Relaxed structures from a DFT study of the coincidence interface of Ru(0001) with N-terminated wurtzite AlN(000-1)

They can include metastable forms and reference structures, such as a clean host or a free molecule. Learned potentials proposed many of the starting structures, and made any amorphous part.

A periodic cell (Al72N72Ru84), relaxed in r2SCAN with the first 30 atoms held:
228
Lattice="8.1129 4.684 0 -8.1129 4.684 0 0 0 35.2226" pbc="T T T"
Ru 0.454 0.797 1.28
Ru -3.598 3.129 1.252
Ru -0.901 3.12 1.28
Ru 1.81 3.129 1.252
Ru 4.508 3.12 1.28
Ru -4.939 5.469 1.28
Ru -2.25 5.481 1.28
Ru 0.469 5.469 1.28
Ru 3.159 5.481 1.28
Ru 5.878 5.469 1.28
Ru -0.894 7.813 1.252
Ru 1.803 7.804 1.28
N 0.906 1.561 33.383
N -1.788 3.129 33.383
N 3.62 3.129 33.383
N -4.503 4.696 33.383
N 0.905 4.696 33.383
N 6.314 4.696 33.383
N -1.799 6.245 33.383
N 3.61 6.245 33.383
N 0.916 7.813 33.383
Al -2.707 1.585 34.005
Al 2.702 1.585 34.005
Al -5.381 3.128 34.005
Al 0.028 3.128 34.005
Al -2.707 4.673 34.005
Al 2.701 4.673 34.005
Al -0.002 6.269 34.005
Al -2.676 7.812 34.005
Al -0.003 9.357 34.005
Ru -0.894 1.567 3.36
Ru 1.834 1.571 3.356
Ru -4.959 3.887 3.356
Ru -2.261 3.928 3.356
Ru 0.45 3.887 3.356
Ru 3.147 3.928 3.356
Ru 5.858 3.887 3.356
Ru -3.598 6.251 3.36
Ru -0.87 6.255 3.356
Ru 1.81 6.251 3.36
Ru 4.538 6.255 3.356
Ru 0.443 8.612 3.356
Ru 0.464 0.793 5.474
Ru -3.598 3.129 5.476
Ru -0.902 3.131 5.474
Ru 1.81 3.129 5.476
Ru 4.506 3.131 5.474
Ru -4.948 5.463 5.474
Ru -2.24 5.477 5.474
Ru 0.461 5.463 5.474
Ru 3.168 5.477 5.474
Ru 5.869 5.463 5.474
Ru -0.894 7.813 5.476
Ru 1.802 7.815 5.474
Ru -0.894 1.567 7.617
Ru 1.812 1.566 7.621
Ru -4.952 3.909 7.621
Ru -2.246 3.911 7.621
Ru 0.457 3.909 7.621
Ru 3.163 3.911 7.621
Ru 5.865 3.909 7.621
Ru -3.598 6.251 7.617
Ru -0.893 6.25 7.621
Ru 1.81 6.251 7.617
Ru 4.516 6.25 7.621
Ru 0.459 8.595 7.621
Ru 0.451 0.781 9.769
Ru -3.598 3.129 9.772
Ru -0.886 3.125 9.769
Ru 1.81 3.129 9.772
Ru 4.523 3.125 9.769
Ru -4.951 5.48 9.769
Ru -2.254 5.465 9.769
Ru 0.457 5.48 9.769
Ru 3.155 5.465 9.769
Ru 5.866 5.48 9.769
Ru -0.894 7.813 9.772
Ru 1.819 7.809 9.769
Ru -0.894 1.567 11.912
Ru 1.78 1.556 11.891
Ru -4.945 3.941 11.891
Ru -2.221 3.889 11.891
Ru 0.463 3.941 11.891
Ru 3.187 3.889 11.891
Ru 5.872 3.941 11.891
Ru -0.924 6.24 11.891
Ru 4.485 6.24 11.891
Ru -3.598 6.251 11.912
Ru 1.81 6.251 11.912
Ru 0.483 8.573 11.891
Ru -3.598 3.129 13.902
Ru 1.81 3.129 13.902
Ru -0.894 7.813 13.902
Ru 0.381 0.657 13.958
Ru -0.743 3.127 13.958
Ru 4.666 3.127 13.958
Ru -2.323 5.341 13.958
Ru 3.085 5.341 13.958
Ru -5.024 5.603 13.958
Ru 0.384 5.603 13.958
Ru 5.793 5.603 13.958
Ru 1.961 7.811 13.958
N 0.013 0.024 16.029
N -2.684 1.554 16.029
N -0.011 3.124 16.029
N 5.398 3.124 16.029
N -2.692 4.708 16.029
N 2.717 4.708 16.029
N -5.388 6.238 16.029
N 0.021 6.238 16.029
N 2.694 7.808 16.029
Al 0.913 1.572 16.58
Al -1.801 3.13 16.58
Al 3.607 3.13 16.58
Al -4.498 4.684 16.58
Al 0.911 4.684 16.58
Al 6.319 4.684 16.58
Al -1.791 6.256 16.58
Al 3.617 6.256 16.58
Al 0.903 7.814 16.58
N 0.913 1.572 18.487
N -1.801 3.13 18.487
N 3.607 3.13 18.487
N -4.497 4.684 18.487
N 0.911 4.684 18.487
N 6.32 4.684 18.487
N -1.792 6.256 18.487
N 3.617 6.256 18.487
N 0.903 7.813 18.487
Al 0.008 0.008 19.065
Al -2.695 1.565 19.065
Al -5.404 3.128 19.065
Al 0.005 3.128 19.065
Al 5.413 3.128 19.065
Al -2.696 4.692 19.065
Al 2.713 4.692 19.065
Al -5.4 6.249 19.065
Al 0.009 6.249 19.065
N 0.008 0.007 20.967
N -2.696 1.566 20.967
N 2.712 1.566 20.967
N -5.402 3.129 20.967
N 0.006 3.129 20.967
N 5.415 3.129 20.967
N -2.696 4.691 20.967
N 2.712 4.691 20.967
N 0.008 6.25 20.967
Al 0.909 1.568 21.547
Al -1.796 3.129 21.547
Al 3.613 3.129 21.547
Al -4.5 4.69 21.547
Al 0.909 4.69 21.547
Al 6.318 4.69 21.547
Al -1.795 6.252 21.547
Al 3.613 6.252 21.547
Al 0.908 7.813 21.547
N 0.909 1.567 23.449
N -1.796 3.129 23.449
N 3.613 3.129 23.449
N -4.5 4.69 23.449
N 0.909 4.69 23.449
N 6.318 4.69 23.449
N -1.795 6.251 23.449
N 3.613 6.251 23.449
N 0.909 7.813 23.449
Al 0.008 0.006 24.03
Al -2.697 1.567 24.03
Al 2.712 1.567 24.03
Al -5.401 3.129 24.03
Al 0.007 3.129 24.03
Al 5.416 3.129 24.03
Al -2.697 4.69 24.03
Al 2.712 4.69 24.03
Al 0.008 6.251 24.03
N 0.007 0.006 25.932
N -2.697 1.567 25.932
N 2.712 1.567 25.932
N -5.401 3.129 25.932
N 0.008 3.129 25.932
N 5.416 3.129 25.932
N -2.697 4.69 25.932
N 2.712 4.69 25.932
N 0.007 6.251 25.932
Al 0.909 1.567 26.512
Al -1.795 3.129 26.512
Al 3.613 3.129 26.512
Al -4.5 4.69 26.512
Al 0.909 4.69 26.512
Al 6.317 4.69 26.512
Al -1.795 6.251 26.512
Al 3.613 6.251 26.512
Al 0.909 7.813 26.512
N 0.909 1.567 28.414
N -1.795 3.129 28.414
N 3.614 3.129 28.414
N -4.5 4.69 28.414
N 0.909 4.69 28.414
N 6.317 4.69 28.414
N -1.796 6.251 28.414
N 3.613 6.251 28.414
N 0.909 7.813 28.414
Al 0.007 0.005 28.995
Al -2.697 1.568 28.995
Al 2.711 1.568 28.995
Al -5.401 3.129 28.995
Al 0.008 3.129 28.995
Al 5.417 3.129 28.995
Al -2.697 4.689 28.995
Al 2.711 4.689 28.995
Al 0.007 6.252 28.995
N 0.007 0.004 30.897
N -2.698 1.569 30.897
N 2.711 1.569 30.897
N -5.399 3.129 30.897
N 0.009 3.129 30.897
N 5.418 3.129 30.897
N -2.698 4.688 30.897
N 2.711 4.688 30.897
N 0.007 6.253 30.897
Al 0.907 1.565 31.478
Al -1.792 3.129 31.478
Al 3.616 3.129 31.478
Al -4.501 4.693 31.478
Al 0.907 4.693 31.478
Al 6.316 4.693 31.478
Al -1.797 6.249 31.478
Al 3.612 6.249 31.478
Al 0.912 7.813 31.478

A slab (Al72N72Ru84, net moment 6 μB), relaxed in r2SCAN with the first 30 atoms held:
228
Lattice="8.1129 4.684 0 -8.1129 4.684 0 0 0 46.1047" pbc="T T F"
N 0.907 1.561 23.808
N -1.787 3.129 23.808
N 3.621 3.129 23.808
N -4.502 4.696 23.808
N 0.906 4.696 23.808
N 6.315 4.696 23.808
N -1.798 6.245 23.808
N 3.611 6.245 23.808
N 0.917 7.813 23.808
Al -2.706 1.585 24.43
Al 2.703 1.585 24.43
Al -5.38 3.128 24.43
Al 0.029 3.128 24.43
Al -2.706 4.672 24.43
Al 2.702 4.672 24.43
Al -0.001 6.269 24.43
Al -2.675 7.812 24.43
Al -0.002 9.356 24.43
Ru 0.455 0.797 26.927
Ru -3.597 3.128 26.9
Ru -0.9 3.12 26.927
Ru 1.811 3.128 26.9
Ru 4.509 3.12 26.927
Ru -4.938 5.468 26.927
Ru -2.249 5.481 26.927
Ru 0.47 5.468 26.927
Ru 3.16 5.481 26.927
Ru 5.879 5.468 26.927
Ru -0.893 7.812 26.9
Ru 1.804 7.804 26.927
N 0.01 0.005 6.538
N -2.695 4.689 6.538
N 2.714 4.689 6.538
N -2.695 1.566 6.69
N 2.714 1.566 6.69
N -5.399 3.127 6.69
N 0.01 3.127 6.69
N 5.418 3.127 6.69
N 0.01 6.25 6.69
Al 0.874 1.501 7.023
Al -1.831 3.192 7.023
Al 3.578 3.192 7.023
Al -4.423 4.689 7.023
Al 0.986 4.689 7.023
Al 6.394 4.689 7.023
Al -1.831 6.185 7.023
Al 3.578 6.185 7.023
Al 0.874 7.876 7.023
N 0.917 1.577 8.962
N -1.787 3.116 8.962
N 3.622 3.116 8.962
N -4.511 4.689 8.962
N 0.897 4.689 8.962
N 6.306 4.689 8.962
N -1.787 6.261 8.962
N 3.622 6.261 8.962
N 0.917 7.8 8.962
Al 0.009 0.005 9.487
Al -2.695 1.566 9.521
Al 2.714 1.566 9.521
Al -5.399 3.127 9.521
Al 0.009 3.127 9.521
Al 5.418 3.127 9.521
Al -2.695 4.689 9.487
Al 2.714 4.689 9.487
Al 0.009 6.25 9.521
N 0.009 0.005 11.41
N -2.695 1.566 11.429
N 2.714 1.566 11.429
N -5.399 3.127 11.429
N 0.009 3.127 11.429
N 5.418 3.127 11.429
N -2.695 4.689 11.41
N 2.714 4.689 11.41
N 0.009 6.25 11.429
Al 0.909 1.564 11.987
Al -1.795 3.13 11.987
Al 3.614 3.13 11.987
Al -4.495 4.689 11.987
Al 0.913 4.689 11.987
Al 6.322 4.689 11.987
Al -1.795 6.248 11.987
Al 3.614 6.248 11.987
Al 0.909 7.814 11.987
N 0.91 1.565 13.898
N -1.795 3.129 13.898
N 3.614 3.129 13.898
N -4.496 4.689 13.898
N 0.912 4.689 13.898
N 6.321 4.689 13.898
N -1.795 6.249 13.898
N 3.614 6.249 13.898
N 0.91 7.813 13.898
Al 0.009 0.005 14.467
Al -2.695 1.566 14.463
Al 2.713 1.566 14.463
Al -5.399 3.128 14.463
Al 0.009 3.128 14.463
Al 5.418 3.128 14.463
Al -2.695 4.689 14.467
Al 2.713 4.689 14.467
Al 0.009 6.25 14.463
N 0.009 0.005 16.377
N -2.695 1.566 16.374
N 2.713 1.566 16.374
N -5.399 3.128 16.374
N 0.009 3.128 16.374
N 5.418 3.128 16.374
N -2.695 4.689 16.377
N 2.713 4.689 16.377
N 0.009 6.25 16.374
Al 0.911 1.567 16.941
Al -1.793 3.127 16.941
Al 3.615 3.127 16.941
Al -4.499 4.689 16.941
Al 0.91 4.689 16.941
Al 6.319 4.689 16.941
Al -1.794 6.251 16.941
Al 3.615 6.251 16.941
Al 0.911 7.811 16.941
N 0.91 1.566 18.852
N -1.793 3.128 18.852
N 3.615 3.128 18.852
N -4.499 4.689 18.852
N 0.91 4.689 18.852
N 6.319 4.689 18.852
N -1.794 6.25 18.852
N 3.615 6.25 18.852
N 0.911 7.812 18.852
Al 0.009 0.005 19.418
Al -2.696 1.567 19.418
Al 2.713 1.567 19.418
Al -5.399 3.128 19.418
Al 0.01 3.128 19.418
Al 5.418 3.128 19.418
Al -2.696 4.689 19.418
Al 2.713 4.689 19.418
Al 0.009 6.251 19.418
N 0.008 0.004 21.328
N -2.696 1.568 21.329
N 2.712 1.568 21.329
N -5.398 3.128 21.329
N 0.011 3.128 21.329
N 5.419 3.128 21.329
N -2.696 4.688 21.328
N 2.712 4.688 21.328
N 0.008 6.252 21.329
Al 0.909 1.564 21.896
Al -1.791 3.128 21.896
Al 3.618 3.128 21.896
Al -4.5 4.692 21.896
Al 0.909 4.692 21.896
Al 6.317 4.692 21.896
Al -1.796 6.248 21.896
Al 3.613 6.248 21.896
Al 0.913 7.812 21.896
Ru -0.893 1.567 29.006
Ru 1.835 1.571 29.001
Ru -4.958 3.887 29.001
Ru -2.26 3.927 29.001
Ru 0.451 3.887 29.001
Ru 3.149 3.927 29.001
Ru 5.86 3.887 29.001
Ru -3.597 6.251 29.006
Ru -0.87 6.255 29.001
Ru 1.811 6.251 29.006
Ru 4.539 6.255 29.001
Ru 0.444 8.611 29.001
Ru 0.466 0.794 31.119
Ru -3.597 3.128 31.12
Ru -0.903 3.13 31.119
Ru 1.811 3.128 31.12
Ru 4.506 3.13 31.119
Ru -4.946 5.461 31.119
Ru -2.239 5.478 31.119
Ru 0.463 5.461 31.119
Ru 3.17 5.478 31.119
Ru 5.871 5.461 31.119
Ru -0.893 7.812 31.12
Ru 1.802 7.814 31.119
Ru -0.893 1.567 33.269
Ru 1.814 1.567 33.27
Ru -4.95 3.907 33.27
Ru -2.246 3.911 33.27
Ru 0.458 3.907 33.27
Ru 3.162 3.911 33.27
Ru 5.867 3.907 33.27
Ru -3.597 6.251 33.269
Ru -0.89 6.251 33.27
Ru 1.812 6.251 33.269
Ru 4.518 6.251 33.27
Ru 0.458 8.595 33.27
Ru 0.459 0.785 35.413
Ru -3.597 3.128 35.413
Ru -0.891 3.128 35.413
Ru 1.812 3.128 35.413
Ru 4.517 3.128 35.413
Ru -4.95 5.472 35.413
Ru -2.246 5.469 35.413
Ru 0.459 5.472 35.413
Ru 3.163 5.469 35.413
Ru 5.867 5.472 35.413
Ru -0.893 7.812 35.413
Ru 1.813 7.812 35.413
Ru -0.893 1.567 37.547
Ru 1.812 1.567 37.547
Ru -4.949 3.909 37.547
Ru -2.245 3.909 37.547
Ru 0.46 3.909 37.547
Ru 3.164 3.909 37.547
Ru 5.868 3.909 37.547
Ru -3.597 6.251 37.547
Ru -0.893 6.251 37.547
Ru 1.812 6.251 37.547
Ru 4.516 6.251 37.547
Ru 0.459 8.593 37.547
Ru 0.46 0.786 39.595
Ru -3.597 3.128 39.595
Ru -0.892 3.129 39.595
Ru 1.812 3.128 39.595
Ru 4.516 3.129 39.595
Ru -4.95 5.47 39.595
Ru -2.245 5.47 39.595
Ru 0.459 5.47 39.595
Ru 3.164 5.47 39.595
Ru 5.868 5.47 39.595
Ru -0.893 7.812 39.595
Ru 1.812 7.813 39.595
